Relaxed surfaces of ScInO (R-3m)

Miller indices refer to the conventional cell with roughly a = 3.5 Å, c = 30.5 Å. A slab's termination, or an adsorbate's site, needn't be the most stable one. Unless it was free, the lattice is the bulk crystal's, which may come from another functional.

A (10-11) slab (10 In, 10 O and 10 Sc atoms), relaxed in r2SCAN:
30
Lattice="3.4581 0 0 -1.7291 10.2602 0 0 0 29.0395" pbc="T T F"
In 1.729 1.004 7.755
O 0 5.634 7.979
Sc 0 3.582 8.348
Sc 1.729 6.234 8.841
O 1.729 4.138 9.246
In 0 8.991 9.503
In 0 1.274 10.526
O 1.729 6.105 10.925
Sc 1.729 3.914 11.285
Sc 0 6.729 11.841
O 0 4.535 12.185
In 1.729 9.363 12.508
In 1.729 1.643 13.529
O 0 6.507 13.906
Sc 0 4.306 14.229
Sc 1.729 7.119 14.811
O 1.729 4.919 15.133
In 0 9.783 15.511
In 0 2.062 16.532
O 1.729 6.891 16.855
Sc 1.729 4.696 17.198
Sc 0 7.512 17.755
O 0 5.32 18.114
In 1.729 10.152 18.513
In 1.729 2.434 19.537
O 0 7.288 19.793
Sc 0 5.191 20.198
Sc 1.729 7.843 20.691
O 1.729 5.791 21.06
In 1.729 0.161 21.284

A (10-17) slab (10 In, 10 O and 10 Sc atoms), relaxed in r2SCAN:
30
Lattice="3.4581 0 0 -1.7291 12.3736 0 0 0 26.5457" pbc="T T F"
In 1.729 0.129 7.806
Sc 0 2.691 7.949
O 1.729 3.724 8.046
In 1.729 10.261 8.63
O 1.729 6.673 8.689
Sc 0 7.547 9.188
Sc 1.729 4.89 9.737
O 0 5.744 10.444
In 0 2.143 10.829
In 0 11.89 10.942
O 0 8.297 11.129
Sc 1.729 9.273 11.675
Sc 0 6.483 12.368
O 1.729 7.438 12.946
In 1.729 3.857 12.977
In 0 1.217 13.569
O 1.729 10.01 13.6
Sc 0 10.964 14.177
Sc 1.729 8.175 14.871
O 0 9.151 15.417
In 0 5.558 15.604
In 1.729 2.931 15.717
O 0 11.704 16.102
Sc 0 0.184 16.809
Sc 0 9.9 17.357
In 1.729 7.187 17.916
O 1.729 10.775 17.857
O 0 1.35 18.5
Sc 1.729 2.383 18.597
In 0 4.945 18.739
